Relaxed crystal structures

ZnBe4O5 (I-4), relaxed in r2SCAN:
{"group": "I-4", "cell": {"a": 6.211, "c": 3.977}, "sites": [["Zn", "2a", 0, 0, 0], ["Be", "8g", 0.194, 0.4027, 1.0043], ["O", "8g", 0.1146, 0.2217, 0.2877], ["O", "2d", 0, 0.5, 0.75]]}

ZnB2O4 (C2/c), relaxed in r2SCAN:
{"group": "C2/c", "cell": {"a": 9.249, "b": 5.738, "c": 4.397, "beta": 105.98}, "sites": [["Zn", "4e", 0.5, 0.8175, 0.25], ["B", "8f", 0.31, 0.6087, 0.6189], ["O", "8f", 0.6436, 0.8425, 0.9828], ["O", "8f", 0.3573, 0.5841, 0.9576]]}

Zn2Be5O7 (C2), relaxed in r2SCAN:
{"group": "C2", "cell": {"a": 8.902, "b": 4.058, "c": 6.308, "beta": 98.98}, "sites": [["Zn", "4c", 0.0753, 0.99, 0.2154], ["Be", "4c", 0.8533, 0.4914, 0.076], ["Be", "4c", 0.2861, 0.4949, 0.3577], ["Be", "2b", 0, 0.4962, 0.5], ["O", "2a", 0, 0.3169, 0], ["O", "4c", 0.1492, 0.2755, 0.4533], ["O", "4c", 0.9133, 0.7234, 0.2958], ["O", "4c", 0.2319, 0.7075, 0.132]]}

ZnBe4O5 (Cmc21), relaxed in r2SCAN:
{"group": "Cmc2_1", "cell": {"a": 14.168, "b": 4.821, "c": 4.496}, "sites": [["Zn", "4a", 0, 0.3177, 0], ["Be", "8b", 0.1088, 0.8403, 0.0118], ["Be", "8b", 0.2047, 0.3328, 0.0048], ["O", "4a", 0, 0.2793, 0.4368], ["O", "8b", 0.1174, 0.8478, 0.3749], ["O", "8b", 0.1996, 0.3402, 0.38]]}

ZnBe4O5 (Imm2), relaxed in r2SCAN:
{"group": "Imm2", "cell": {"a": 14.06, "b": 2.761, "c": 3.952}, "sites": [["Zn", "2a", 0, 0, 0], ["Be", "4c", 0.6073, 0, 0.01], ["Be", "4c", 0.2046, 0, 0.0012], ["O", "2b", 0, 0.5, 0.3417], ["O", "4c", 0.1157, 0, 0.7395], ["O", "4c", 0.6997, 0, 0.7457]]}
